Relaxed surfaces of Y3Ge5 (Fdd2)

Miller indices refer to the conventional cell with roughly a = 5.8 Å, b = 17.4 Å, c = 13.7 Å. A slab's termination, or an adsorbate's site, needn't be the most stable one. Unless it was free, the lattice is the bulk crystal's, which may come from another functional.

A (133) slab (40 Ge and 24 Y atoms), relaxed in r2SCAN with the first 28 atoms held:
64
Lattice="11.0529 0 0 -4.2759 10.2101 0 0 0 26.9856" pbc="T T F"
Ge 4.013 4.654 11.449
Y -2.262 6.428 11.463
Ge 6.253 8.166 11.534
Y 0.113 9.822 11.503
Y 6.544 2.949 11.559
Ge 3.208 2.241 12.136
Ge -2.809 9.793 12.114
Y 9.799 0.85 12.225
Y 1.017 4.2 12.336
Y 3.38 7.625 12.251
Ge 6.052 5.8 12.474
Ge 0.458 7.09 12.549
Ge 7.061 0.222 13.237
Ge 8.734 3.998 13.226
Ge -1.532 8.332 13.749
Ge 5.022 1.65 13.808
Ge -0.505 2.762 14.499
Y 4.273 4.536 14.512
Y 2.026 1.057 14.609
Ge 1.735 6.274 14.583
Y 6.648 7.93 14.553
Ge 9.743 0.349 15.186
Ge 3.726 7.9 15.163
Y -1.138 5.733 15.301
Y 1.005 9.168 15.275
Y 7.552 2.308 15.385
Ge 1.534 3.908 15.524
Ge 6.993 5.198 15.599
Ge 0.573 2.004 7.788
Ge 2.972 5.482 7.779
Ge -2.613 6.758 8.308
Ge -0.408 9.991 8.41
Y 0.053 4.83 8.501
Y 2.237 8.257 8.537
Y 8.876 1.613 8.668
Ge 5.89 1.111 8.868
Ge 7.969 4.413 8.981
Y 3.209 2.764 9.098
Y -3.187 9.586 9.182
Y 5.473 6.115 9.299
Ge -0.519 7.66 9.366
Ge 4.921 9.037 9.554
Ge 2.253 5.832 10.17
Ge 0.48 2.174 10.253
Ge 7.234 0.04 10.728
Ge 9.512 3.603 10.808
Ge 4.251 1.995 16.272
Ge 5.011 6.474 16.744
Ge -3.683 9.776 16.692
Ge -0.642 7.769 17.444
Ge 6.047 0.843 17.511
Y -0.344 2.437 17.575
Ge 8.252 4.372 17.644
Y 2.125 6.157 17.632
Y 4.347 9.385 17.76
Ge 2.49 3.221 17.929
Y 5.354 3.941 18.229
Y 7.518 7.262 18.281
Y 2.96 0.326 18.355
Ge -0.761 5.505 18.576
Ge 1.257 8.891 18.73
Ge 7.804 2.15 18.798
Ge -4.093 10.067 19.113
Ge 4.735 6.681 19.161

A (101) slab (40 Ge and 24 Y atoms), relaxed in r2SCAN with the first 28 atoms held:
64
Lattice="7.4555 0 0 0 17.3514 0 0 0 25.9407" pbc="T T F"
Ge 2.779 5.473 10.92
Ge 6.506 16.216 10.92
Y 0.494 1.433 11.095
Y 4.222 2.905 11.095
Y 4.102 8.676 11.117
Y 0.374 13.014 11.117
Y 0.443 7.243 11.218
Y 4.171 14.446 11.218
Ge 5.203 5.852 11.566
Ge 1.466 10.19 11.588
Ge 5.193 11.499 11.588
Ge 1.475 15.837 11.566
Ge 5.646 1.136 12.97
Ge 1.918 3.202 12.97
Ge 2.274 8.676 13.478
Ge 6.002 13.014 13.478
Ge 5.39 7.54 13.58
Ge 1.662 14.149 13.58
Y 2.986 0 13.777
Y 6.713 4.338 13.777
Y 6.834 10.108 13.755
Y 3.106 11.581 13.755
Y 3.054 5.77 13.878
Y 6.782 15.919 13.878
Ge 0.349 1.514 14.248
Ge 4.077 2.823 14.248
Ge 0.359 7.161 14.226
Ge 4.086 14.528 14.226
Ge 0.375 7.091 7.825
Ge 4.153 14.484 7.815
Ge 4.109 2.958 7.858
Ge 4.185 8.886 7.938
Ge 0.495 12.736 7.986
Y 5.157 0.03 8.55
Y 1.52 4.321 8.56
Y 5.269 5.757 8.626
Y 1.548 10.005 8.672
Y 5.302 11.619 8.661
Ge 6.409 14.62 8.717
Y 1.661 15.727 8.688
Ge 2.454 1.285 8.84
Ge 6.384 2.816 8.783
Ge 2.607 7.113 8.818
Ge 6.359 8.771 9.053
Ge 2.668 12.821 9.138
Ge 7.052 4.325 10.822
Ge 3.403 0.013 10.866
Ge 4.585 9.963 15.859
Ge 0.868 11.678 15.882
Y 5.549 1.316 16.274
Y 2.01 2.948 16.267
Ge 4.749 4.224 16.279
Ge 0.742 5.673 16.327
Ge 0.786 0.077 16.352
Y 5.708 7.246 16.441
Y 1.901 8.736 16.375
Y 5.629 12.859 16.377
Ge 4.552 15.781 16.35
Y 1.953 14.428 16.467
Ge 3.112 6.015 16.956
Ge 6.756 10.04 17.071
Ge 3.026 11.59 17.091
Ge 6.787 15.572 17.202
Ge 3.001 0.157 17.302

A (031) slab (40 Ge and 24 Y atoms), relaxed in r2SCAN with the first 26 atoms held:
64
Lattice="5.7698 0 0 0 22.3745 0 0 0 25.9626" pbc="T T F"
Y 4.261 2.312 11.132
Y 0 5.941 11.104
Y 0.066 13.499 11.132
Y 4.327 17.128 11.104
Y 4.394 9.759 11.157
Y 5.703 20.947 11.157
Ge 1.431 10.792 11.502
Ge 2.897 21.98 11.502
Ge 1.454 3.281 11.628
Ge 2.873 14.469 11.628
Ge 3.997 7.474 12.981
Ge 0.331 18.662 12.981
Ge 4.327 0.38 13.471
Ge 0 11.567 13.471
Ge 5.439 3.505 13.554
Ge 4.658 14.692 13.554
Y 1.442 1.091 13.77
Y 2.818 4.909 13.822
Y 1.376 8.649 13.797
Y 2.885 12.278 13.77
Y 1.509 16.096 13.822
Y 2.951 19.836 13.797
Ge 0.012 5.942 14.168
Ge 4.315 17.129 14.168
Ge 4.339 9.618 14.294
Ge 5.758 20.805 14.294
Ge 4.244 9.785 7.75
Ge 0.118 6.003 7.754
Ge 4.223 2.195 7.888
Ge 0.06 21.005 7.916
Ge 0.231 13.364 7.991
Y 2.888 7.116 8.538
Y 1.387 10.751 8.593
Y 1.355 18.409 8.647
Y 2.951 21.968 8.607
Y 1.382 3.361 8.659
Y 2.937 14.436 8.731
Ge 5.768 15.682 8.721
Ge 4.221 4.436 8.802
Ge 4.27 19.232 8.846
Ge 5.714 8.12 8.977
Ge 4.198 11.882 9.076
Ge 0.2 0.768 9.176
Ge 1.481 16.36 10.773
Ge 2.867 5.22 10.858
Ge 1.724 8.357 10.922
Ge 2.71 19.6 10.888
Ge 3.068 2.68 15.778
Ge 1.314 13.901 15.851
Y 4.198 7.382 16.233
Ge 1.281 6.57 16.299
Ge 2.79 10.048 16.308
Y 0.032 11.35 16.347
Ge 2.941 17.589 16.317
Y 0.034 18.636 16.341
Ge 1.361 21.361 16.31
Y 4.272 0.074 16.429
Y 0.031 3.803 16.419
Y 4.274 14.974 16.421
Ge 2.947 4.822 17.042
Ge 3.073 12.374 16.99
Ge 1.375 1.246 17.135
Ge 1.252 15.99 17.179
Ge 3.059 19.814 17.254

A (115) slab (50 Ge and 30 Y atoms), relaxed in r2SCAN with the first 29 atoms held:
80
Lattice="9.1428 0 0 -4.5515 15.3171 0 0 0 27.2187" pbc="T T F"
Y 3.634 0.361 11.43
Ge 2.358 3.576 11.48
Ge -0.89 10.398 11.647
Ge 6.48 6.286 11.775
Ge 4.408 11.896 11.812
Y 5.516 9.13 11.988
Ge -3.697 14.314 11.961
Ge -0.498 4.821 12.105
Y 0.047 1.887 12.197
Ge 2.703 7.858 12.565
Y 1.845 10.881 12.868
Y 5.502 3.616 12.951
Ge 1.134 14.263 13.001
Ge 4.591 6.409 13.49
Ge 2.826 2.277 13.608
Y -1.801 12.498 13.565
Y 1.813 5.254 13.888
Ge 0.538 8.468 13.937
Ge -2.711 15.291 14.104
Ge 4.659 11.179 14.232
Ge 7.139 1.472 14.27
Ge -0.966 3.889 14.418
Y 3.696 14.023 14.445
Ge -2.319 9.713 14.562
Y -1.774 6.78 14.654
Ge 0.882 12.751 15.022
Y 4.576 0.457 15.325
Y 3.681 8.509 15.408
Ge 3.865 3.839 15.458
Ge 2.13 13.58 7.518
Ge 4.635 3.816 7.919
Y 5.605 0.996 8.109
Y 4.544 9.216 8.332
Ge 3.646 11.936 8.439
Ge 1.91 7.851 8.463
Y 1.9 2.855 8.789
Ge -0.049 13.729 8.874
Y 0.95 10.804 8.978
Ge 8.248 1.51 9.143
Ge 0.969 5.615 9.093
Ge -1.797 9.636 9.382
Y 7.272 4.333 9.481
Ge 6.442 7.257 9.459
Ge 1.082 0.048 9.678
Y -2.721 12.428 9.715
Ge 4.59 2.933 10.194
Y 3.753 5.986 10.21
Ge 2.845 9.18 10.543
Y 2.797 14.021 10.511
Ge 6.499 1.502 11.031
Y 0.059 7.622 11.051
Ge 0.112 12.696 11.145
Y 0.865 2.05 16.031
Ge 0.953 7.063 16.047
Y 0.054 10.162 16.405
Ge -1.196 13.257 16.379
Ge 7.26 0.72 16.662
Ge 6.448 8.826 16.835
Y 6.417 3.588 16.918
Ge 5.492 6.435 16.897
Y 5.549 11.673 17.106
Ge 4.7 14.545 17.132
Ge 3.57 2.251 17.443
Ge 2.757 10.462 17.546
Y 2.83 5.316 17.841
Y 1.789 13.322 17.851
Ge 0.092 4.095 18.165
Ge 1.801 8.198 18.19
Y -0.934 6.924 18.374
Ge 5.488 0.963 18.492
Ge -0.85 12.146 18.64
Y -1.939 14.949 18.661
Ge -1.827 9.864 18.969
Y 4.63 8.564 19.109
Y 8.317 1.333 19.329
Ge 1.865 2.645 19.272
Ge 5.516 5.683 19.317
Ge 4.47 13.721 19.512
Ge 3.83 11.337 19.67
Ge 7.353 4.094 19.859

A (135) slab (50 Ge and 30 Y atoms), relaxed in r2SCAN with the first 22 atoms held:
80
Lattice="12.2545 0 0 2.0671 12.3104 0 0 0 25.6834" pbc="T T F"
Ge 8.209 10.149 11.19
Ge 12.239 2.004 12.214
Ge 12.303 6.452 12.212
Ge 4.15 2.099 12.277
Y 6.157 4.41 12.4
Y 2.109 4.306 12.454
Y 10.204 4.399 12.517
Ge 8.19 7.204 12.719
Ge 12.237 9.021 12.794
Ge 4.181 9.087 12.838
Ge 4.119 6.535 12.901
Ge 6.605 1.507 13.027
Ge 9.783 1.532 13.044
Y 10.313 11.324 13.035
Y 6.172 11.412 12.971
Y 2.03 11.386 13.076
Ge 2.067 1.227 13.471
Ge 8.164 5.393 14.495
Ge 8.228 9.84 14.493
Ge 12.329 5.487 14.559
Y 10.289 7.694 14.735
Y 2.082 7.798 14.681
Ge 10.319 7.834 7.493
Ge 1.995 7.892 7.582
Ge 8.24 0.015 7.856
Ge 6.176 12.142 7.933
Ge 12.356 2.402 8.028
Y 3.994 10.061 7.981
Y 12.293 10.055 7.975
Y 8.333 10.062 8.076
Ge 8.135 2.508 8.151
Ge 2.062 12.253 8.19
Ge 4.194 6.965 8.287
Ge 8.123 7.026 8.36
Y 1.983 4.72 8.544
Y 10.224 4.666 8.527
Y 6.241 4.74 8.629
Ge 12.255 6.872 8.722
Ge 4.116 3.211 9.93
Ge 6.126 10.892 10.013
Y 2.089 1.044 10.082
Y 6.091 0.984 10.052
Y 10.275 1.098 10.077
Ge 10.278 11.151 10.069
Ge 12.258 3.579 10.345
Ge 4.031 5.736 10.524
Ge 8.307 5.745 10.548
Ge 8.189 3.193 10.595
Y 2.103 7.98 10.732
Y 6.094 7.958 10.697
Y 10.286 8.07 10.699
Ge 3.651 10.493 10.794
Ge 12.701 10.451 10.776
Y 6.117 7.756 14.763
Ge 4.05 10.509 15.019
Ge 12.309 12.267 15
Ge 6.08 0.148 15.063
Y 4.123 2.427 15.418
Y 8.222 2.435 15.438
Y 12.181 2.434 15.364
Ge 2.34 4.813 15.399
Ge 5.826 4.847 15.381
Ge 10.253 4.678 15.824
Ge 4.082 8.689 16.728
Ge 12.27 8.901 16.74
Ge 2.041 0.984 16.916
Ge 8.224 8.912 16.872
Y 10.255 11.143 16.855
Y 6.184 11.167 16.935
Y 2.01 11.187 17.068
Ge 10.157 0.977 17.241
Ge 6.184 1.074 17.421
Y 8.054 5.95 17.394
Y 12.455 5.911 17.436
Ge 1.954 3.495 17.537
Ge 6.253 3.596 17.55
Y 4.073 5.788 17.536
Ge 10.286 8.029 18.034
Ge 2.026 8.194 18.135
Ge 6.133 8.248 18.158

A (111) slab (20 Ge and 12 Y atoms), relaxed in r2SCAN with the first 14 atoms held:
32
Lattice="7.4555 0 0 1.1163 9.0744 0 0 0 25.0415" pbc="T T F"
Ge 6.31 1.002 10.64
Y 1.491 2.588 10.634
Y 5.287 3.928 11.15
Ge 7.623 5.707 11.385
Ge 4.507 6.823 11.62
Ge 2.591 5.156 11.891
Y 1.611 8.111 12.305
Y 4.222 0.445 12.737
Ge 7.118 1.896 12.892
Ge 2.779 2.952 13.322
Ge 6.762 7.278 14.011
Ge 5.203 3.125 14.05
Y 7.898 4.556 14.125
Y 4.102 5.956 14.449
Ge 1.669 3.463 7.494
Y 6.511 2.225 7.975
Ge 5.269 5.043 7.999
Ge 3.777 3.05 8.659
Ge 7.511 4.784 8.946
Y 2.726 6.092 9.108
Ge 1.58 8.924 9.09
Y 6.406 7.492 9.455
Ge 3.886 8.864 10.11
Ge 3.121 9.036 14.755
Ge 1.459 7.233 15.413
Y 6.715 0.969 15.617
Ge 5.269 8.508 15.918
Y 3.08 2.352 16.103
Ge 5.561 3.815 16.515
Ge 0.494 3.35 16.918
Ge 2.091 5.266 16.886
Y 6.793 6.333 17.074

A (153) slab (50 Ge and 30 Y atoms), relaxed in r2SCAN with the first 31 atoms held:
80
Lattice="11.0529 0 0 0.242 12.4804 0 0 0 28.0754" pbc="T T F"
Y 11.062 3.927 11.883
Y 3.264 1.728 12.016
Ge 8.531 5.607 12.193
Ge 7.726 3.099 12.269
Y 2.256 7.324 12.639
Ge 0.526 0.873 12.843
Ge 7.504 11.192 12.827
Y 5.535 4.95 12.941
Ge 10.771 8.992 13.133
Ge 10.57 6.468 13.467
Y 4.631 10.605 13.508
Ge 9.54 2.117 13.746
Y 7.898 8.291 13.696
Ge 2.199 4.536 13.755
Ge 4.976 7.701 13.854
Ge 1.709 10.427 14.093
Y 6.544 1.347 14.377
Y 10.041 11.629 14.51
Ge 4.013 3.027 14.687
Ge 3.208 0.52 14.764
Y 8.791 4.744 15.134
Ge 2.986 8.612 15.321
Ge 7.303 10.773 15.338
Y 1.017 2.371 15.436
Ge 6.253 6.412 15.628
Ge 6.052 3.888 15.961
Y 11.166 8.025 16.002
Ge 8.734 1.956 16.25
Y 3.38 5.712 16.191
Ge 5.264 12.018 16.241
Ge 0.458 5.121 16.349
Ge 5.063 3.924 7.985
Y 11.099 12.379 8.024
Ge 8.329 1.68 8.249
Ge 8.273 11.72 8.223
Ge 0.312 9.475 8.37
Y 5.58 1.074 8.831
Y 2.334 3.324 8.751
Ge 7.433 7.266 8.799
Ge 10.398 2.85 8.854
Ge 2.567 0.351 9.006
Y 4.57 6.485 9.358
Y 7.697 4.371 9.49
Ge 2.153 8.343 9.55
Ge 1.415 5.955 9.751
Ge 9.701 10.518 10.029
Y 6.805 9.914 10.104
Ge 0.712 1.397 10.419
Ge 4.97 3.517 10.421
Y 9.999 7.613 10.407
Ge 4.248 11.48 10.501
Ge 4.141 8.95 11.048
Y 8.858 0.687 11.082
Ge 6.813 7.114 11.222
Y 1.367 10.867 11.157
Ge 2.959 4.758 11.319
Ge 5.894 0.433 11.642
Ge 8.231 7.841 16.561
Y 2.271 11.292 16.975
Y 5.51 9.027 17.063
Ge 10.536 0.493 17.185
Ge 10.188 10.49 17.451
Y 4.163 2.07 17.56
Ge 9.555 6.074 17.737
Ge 2.632 8.317 17.722
Y 7.774 12.275 17.852
Ge 1.79 3.833 18.111
Ge 6.983 2.696 18.284
Y 6.754 5.6 18.539
Ge 1.285 1.434 18.632
Y 9.91 3.283 18.612
Ge 4.727 11.8 18.741
Ge 0.768 9.462 19.084
Ge 4.011 6.837 19.223
Y 1.014 6.41 19.278
Y 8.826 8.583 19.314
Ge 6.498 10.422 19.751
Ge 5.989 8.048 20.137
Ge 9.366 5.77 20.181
Y 3.535 9.629 20.16

A (010) slab (20 Ge and 12 Y atoms), relaxed in r2SCAN:
32
Lattice="5.7698 0 0 -2.8849 6.8747 0 0 0 31.3423" pbc="T T F"
Ge 1.408 2.326 7.748
Ge 1.743 4.741 7.667
Y -1.346 3.529 7.936
Ge -0.013 5.912 8.942
Y 0.111 0.088 9.243
Ge 3.179 1.422 9.423
Y 1.537 3.595 10.618
Ge -1.275 4.526 10.716
Ge -0.119 1.382 11.919
Y 2.857 0.118 12.09
Ge 2.815 5.755 12.183
Ge 1.545 2.599 13.449
Y -1.395 3.492 13.567
Ge 0.374 5.623 14.692
Y 0.108 0.128 14.905
Ge 2.878 1.215 15.051
Ge -1.449 4.653 16.291
Y 1.55 3.566 16.437
Ge 4.702 2.186 16.651
Y 2.933 0.054 17.776
Ge 2.988 6.036 17.893
Ge 1.373 2.317 19.16
Y -1.471 3.555 19.253
Ge 1.324 4.819 19.423
Ge 3.053 1.088 20.626
Y 0.095 0.158 20.724
Ge -1.148 4.859 21.919
Y 1.554 3.526 22.099
Ge 4.315 2.474 22.401
Y 2.981 0.091 23.406
Ge 2.851 5.764 23.594
Ge 0.301 1.304 23.676

A (133) slab (40 Ge and 24 Y atoms), relaxed in r2SCAN with the first 25 atoms held:
64
Lattice="11.0529 0 0 -4.2759 10.2101 0 0 0 27.4381" pbc="T T F"
Y 2.026 1.057 11.5
Ge 1.735 6.274 11.474
Ge 9.743 0.349 12.077
Ge 3.726 7.9 12.055
Y -1.138 5.733 12.192
Y 1.005 9.168 12.166
Y 7.552 2.308 12.276
Ge 1.534 3.908 12.415
Ge 6.993 5.198 12.49
Ge 4.216 2.105 13.166
Ge -1.733 8.54 13.177
Ge 5.003 6.44 13.689
Ge -3.772 9.968 13.749
Ge 6.03 0.87 14.439
Y -0.245 2.644 14.453
Ge 8.27 4.382 14.524
Y 2.13 6.038 14.493
Y 4.285 9.375 14.549
Ge -0.792 6.008 15.104
Ge 0.949 8.667 15.126
Y 5.397 3.84 15.241
Y 7.54 7.276 15.215
Y 3.034 0.416 15.326
Ge 8.069 2.016 15.464
Ge 2.475 3.306 15.539
Ge 9.452 3.534 7.712
Ge 3.874 4.885 8.258
Ge 6.018 8.203 8.328
Y 6.572 3.064 8.534
Y -2.313 6.34 8.522
Y -0.06 9.94 8.693
Ge -2.965 9.45 8.805
Ge 3.482 2.528 8.942
Y 9.778 0.912 9.173
Y 0.931 4.217 9.237
Y 3.318 7.668 9.246
Ge 5.946 5.862 9.267
Ge 0.368 7.131 9.477
Ge 6.922 0.316 9.626
Ge 8.853 3.92 10.137
Ge 5.079 1.69 10.747
Ge -1.607 8.35 10.668
Ge -0.448 2.732 11.425
Y 4.278 4.556 11.429
Y 6.617 7.937 11.434
Ge 10.801 0.103 16.161
Ge 2.845 7.887 16.644
Ge 0.489 4.59 16.7
Ge 5.899 5.91 17.323
Ge -2.763 9.173 17.447
Ge 3.75 2.446 17.546
Y 6.154 0.532 17.579
Y 8.626 4.313 17.642
Y -0.181 7.498 17.7
Ge 8.971 1.408 17.937
Y 0.824 2.048 18.151
Y 3.033 5.34 18.221
Y 5.203 8.679 18.292
Ge 3.264 0.25 18.727
Ge 5.652 3.755 18.722
Ge 7.749 7.032 18.668
Ge 0.252 4.828 19.108
Ge 2.431 8.12 19.063
Ge 7.385 2.348 19.708

A (133) slab (60 Ge and 36 Y atoms), relaxed in r2SCAN with the first 25 atoms held:
96
Lattice="11.0529 0 0 -4.2759 10.2101 0 0 0 33.537" pbc="T T F"
Ge 8.27 4.382 14.524
Y 4.285 9.375 14.549
Ge -0.792 6.008 15.104
Ge 0.949 8.667 15.126
Y 5.397 3.84 15.241
Y 7.54 7.276 15.215
Y 3.034 0.416 15.326
Ge 8.069 2.016 15.464
Ge 2.475 3.306 15.539
Ge 10.751 0.213 16.216
Ge 4.802 6.648 16.227
Ge 0.485 4.548 16.739
Ge 2.763 8.076 16.798
Y 6.29 0.752 17.502
Y 8.665 4.146 17.542
Ge -2.764 9.188 17.488
Ge 3.752 2.49 17.573
Y -0.233 7.483 17.599
Ge 5.743 4.116 18.153
Ge 7.484 6.775 18.176
Y 0.879 1.948 18.291
Y 3.022 5.384 18.265
Y 5.293 8.734 18.375
Ge 3.551 0.124 18.514
Ge 9.01 1.414 18.588
Ge 9.431 3.557 7.727
Ge 3.865 4.898 8.251
Ge 6.019 8.21 8.324
Y 6.556 3.082 8.535
Y -2.327 6.359 8.532
Y -0.059 9.941 8.686
Ge -2.967 9.456 8.837
Ge 3.481 2.539 8.933
Y 9.766 0.922 9.184
Y 0.926 4.232 9.255
Ge 5.931 5.881 9.261
Y 3.313 7.667 9.275
Ge 0.362 7.141 9.455
Ge 6.918 0.325 9.612
Ge 8.845 3.923 10.154
Ge 5.071 1.704 10.745
Ge -1.602 8.344 10.686
Y 2.042 1.061 11.381
Ge -0.452 2.733 11.443
Y 4.259 4.566 11.427
Y 6.621 7.936 11.449
Ge 1.684 6.272 11.484
Ge 9.74 0.339 12.077
Ge 3.696 7.888 12.085
Y 1.013 9.208 12.149
Y -1.157 5.735 12.206
Y 7.563 2.297 12.264
Ge 1.573 3.908 12.42
Ge 6.97 5.201 12.47
Ge 4.172 2.123 13.188
Ge -1.724 8.531 13.218
Ge 4.992 6.447 13.708
Ge -3.751 9.975 13.727
Ge 6.031 0.876 14.426
Y -0.233 2.632 14.456
Y 2.121 6.034 14.498
Ge 2.011 8.521 19.246
Ge 0.295 4.74 19.296
Ge -1.731 6.177 19.783
Ge 7.052 2.672 19.868
Y 4.144 2.288 20.52
Ge 10.369 0.593 20.611
Y 6.288 5.61 20.638
Ge 3.787 7.293 20.567
Y -2.488 9.051 20.57
Ge 1.223 2.292 21.222
Y 9.537 3.481 21.318
Ge 2.992 4.948 21.288
Y 7.501 0.055 21.375
Y 0.766 6.855 21.392
Ge 5.819 8.456 21.708
Ge 0.269 9.795 21.678
Ge -2.484 6.519 22.222
Ge 4.892 4.094 22.734
Ge 2.512 0.814 22.781
Ge 7.952 2.128 23.456
Ge -0.728 5.4 23.541
Ge 1.523 8.867 23.65
Y 3.913 6.957 23.711
Y 10.66 0.538 23.757
Y 1.856 3.726 23.817
Ge 6.736 7.836 24.128
Y -1.415 8.475 24.244
Y 5.079 1.556 24.306
Y 7.253 4.899 24.394
Ge -1.241 3.267 24.769
Ge 1.013 6.684 24.837
Ge 3.407 10.178 24.845
Ge 2.307 1.05 25.193
Ge 4.489 4.333 25.159
Ge 5.139 8.799 25.854

A (011) slab (20 Ge and 12 Y atoms), relaxed in r2SCAN with the first 16 atoms held:
32
Lattice="5.7698 0 0 0 11.0693 0 0 0 25.1034" pbc="T T F"
Y 0.066 4.077 10.341
Y 1.376 9.612 10.341
Ge 2.873 4.688 11.243
Ge 4.339 10.222 11.243
Ge 0 1.257 11.461
Ge 1.442 6.792 11.461
Y 2.885 1.736 12.065
Y 4.327 7.271 12.065
Ge 4.658 3.956 13.038
Ge 2.554 9.491 13.038
Y 1.509 5.058 13.95
Y 5.703 10.592 13.95
Ge 1.112 2.176 14.449
Ge 0.331 7.711 14.449
Ge 2.897 0.262 14.75
Ge 4.315 5.796 14.75
Ge 0.039 5.425 7.556
Ge 1.403 10.96 7.556
Y 4.274 0.546 8.546
Y 2.938 6.081 8.546
Ge 3.101 3.246 9.218
Ge 4.112 8.781 9.218
Ge 1.298 1.544 9.251
Ge 0.145 7.079 9.251
Y 4.256 2.788 15.733
Y 2.957 8.322 15.733
Ge 1.369 3.381 16.751
Ge 0.073 8.916 16.751
Ge 2.999 5.35 16.969
Ge 4.213 10.885 16.969
Y 1.356 0.494 17.162
Y 0.087 6.029 17.162

A (101) slab (40 Ge and 24 Y atoms), relaxed in r2SCAN with the first 32 atoms held:
64
Lattice="7.4555 0 0 0 17.3514 0 0 0 24.5581" pbc="T T F"
Ge 0.423 1.136 10.31
Ge 4.151 3.202 10.31
Ge 4.507 8.676 10.818
Ge 0.779 13.014 10.818
Ge 0.167 7.54 10.92
Ge 3.895 14.149 10.92
Y 5.218 0 11.117
Y 1.491 4.338 11.117
Y 1.611 10.108 11.095
Y 5.338 11.581 11.095
Y 5.287 5.77 11.218
Y 1.559 15.919 11.218
Ge 2.582 1.514 11.588
Ge 6.31 2.823 11.588
Ge 2.591 7.161 11.566
Ge 6.319 14.528 11.566
Ge 6.762 9.811 12.97
Ge 3.035 11.878 12.97
Ge 3.391 0 13.478
Ge 7.118 4.338 13.478
Ge 2.779 5.473 13.58
Ge 6.506 16.216 13.58
Y 0.494 1.433 13.755
Y 4.222 2.905 13.755
Y 4.102 8.676 13.777
Y 0.374 13.014 13.777
Y 0.443 7.243 13.878
Y 4.171 14.446 13.878
Ge 5.203 5.852 14.226
Ge 1.466 10.19 14.248
Ge 5.193 11.499 14.248
Ge 1.475 15.837 14.226
Ge 1.6 10.064 7.63
Ge 5.328 11.626 7.63
Ge 5.291 0.097 7.991
Ge 1.564 4.241 7.991
Ge 4.047 4.759 8.251
Ge 0.319 16.931 8.251
Y 2.694 1.456 8.492
Y 6.422 2.881 8.492
Y 6.46 8.763 8.556
Y 2.732 12.926 8.556
Ge 7.301 5.882 8.711
Y 2.475 7.231 8.668
Y 6.203 14.458 8.668
Ge 3.574 15.807 8.711
Ge 3.723 10.077 8.862
Ge 7.451 11.613 8.862
Ge 5.714 1.319 15.862
Ge 1.986 3.019 15.862
Y 6.769 9.977 16.218
Y 3.041 11.712 16.218
Y 3.025 0.064 16.373
Y 6.753 4.274 16.373
Y 3.081 5.737 16.436
Ge 5.563 7.319 16.354
Ge 2.092 8.832 16.36
Ge 5.819 12.857 16.36
Ge 1.836 14.371 16.354
Y 6.809 15.952 16.436
Ge 0.493 6.998 16.972
Ge 4.221 14.691 16.972
Ge 0.435 1.378 17.06
Ge 4.162 2.96 17.06

A (155) slab (60 Ge and 36 Y atoms), relaxed in r2SCAN with the first 39 atoms held:
96
Lattice="11.0693 0 0 4.2696 15.3981 0 0 0 27.8612" pbc="T T F"
Ge 7.282 3.733 11.63
Y 1.268 2.17 11.692
Ge 12.547 9.883 11.688
Y 13.286 12.792 11.92
Ge 10.118 0.168 11.983
Ge 1.747 5.084 12.135
Ge 7.012 11.212 12.184
Ge 3.852 6.5 12.432
Ge 5.098 12.99 12.526
Y 7.751 14.268 12.471
Y 4.462 9.592 12.624
Ge 4.583 2.139 12.719
Ge 10.633 13.721 12.8
Ge 9.386 7.874 12.945
Y 9.997 10.818 13.082
Y 6.803 6.223 13.206
Ge 7.282 9.138 13.649
Y 12.337 7.575 13.711
Ge 12.547 15.288 13.707
Y 9.016 2.799 13.939
Ge 10.118 5.573 14.002
Ge 2.743 1.219 14.203
Ge 12.816 10.489 14.154
Ge 11.898 2.997 14.545
Y 3.482 4.275 14.49
Ge 3.852 11.905 14.451
Y 4.462 14.997 14.643
Ge 4.583 7.544 14.738
Ge 6.363 3.728 14.819
Ge 9.386 13.279 14.964
Y 5.727 0.825 15.101
Y 6.803 11.629 15.225
Ge 8.277 5.295 15.726
Y 12.337 12.98 15.73
Ge 7.282 14.543 15.668
Y 9.016 8.204 15.958
Ge 10.118 10.978 16.021
Ge 8.547 0.496 16.173
Ge 2.743 6.624 16.222
Ge 5.906 14.663 7.773
Ge 3.118 5.023 7.999
Ge 7.259 0.41 8.105
Y 2.356 2.116 8.06
Ge 5.277 1.862 8.449
Ge 8.194 11.213 8.457
Y 7.863 3.42 8.579
Ge 8.735 6.534 8.571
Y 8.72 14.2 8.598
Ge 13.623 12.586 8.795
Y 10.071 0.026 9.045
Ge 10.735 2.952 8.955
Y 11.043 10.878 9.238
Ge 1.35 4.667 9.557
Y 5.583 12.197 9.613
Ge 11.541 13.77 9.583
Ge 3.043 10.353 9.766
Y 2.368 7.4 9.91
Ge 6.955 5.793 9.98
Ge 6.097 15.102 10.184
Y 7.836 8.878 10.337
Ge 3.898 1.164 10.456
Y 4.479 4.201 10.527
Ge 5.221 7.445 10.605
Ge 10.701 8.295 10.702
Ge 8.813 12.131 10.716
Ge 9.389 2.471 10.998
Y 9.98 5.427 11.055
Y 6.814 0.826 11.235
Ge 10.629 1.914 16.428
Y 3.491 9.687 16.481
Ge 11.877 8.361 16.604
Y 11.272 4.953 16.782
Ge 6.335 9.132 16.811
Ge 4.589 12.951 16.782
Ge 5.119 3.22 17.044
Y 5.757 6.228 17.122
Y 2.411 1.772 17.222
Y 8.062 2.981 17.678
Ge 8.279 10.665 17.654
Ge 3.211 4.693 17.83
Y 9.126 13.448 18.024
Ge 7.108 0.093 18.146
Ge 8.625 5.863 18.199
Ge 13.834 11.984 18.18
Ge 6.357 14.439 18.348
Y 14.519 15.097 18.448
Ge 10.652 7.362 18.647
Ge 10.86 2.639 18.72
Y 11.255 10.406 18.708
Y 2.492 7.27 19.034
Ge 5.126 8.586 19.005
Y 5.846 11.568 19.06
Ge 12.026 13.325 19.181
Y 8.009 8.435 19.491
Ge 3.251 10.097 19.794
Ge 8.648 11.181 20.043
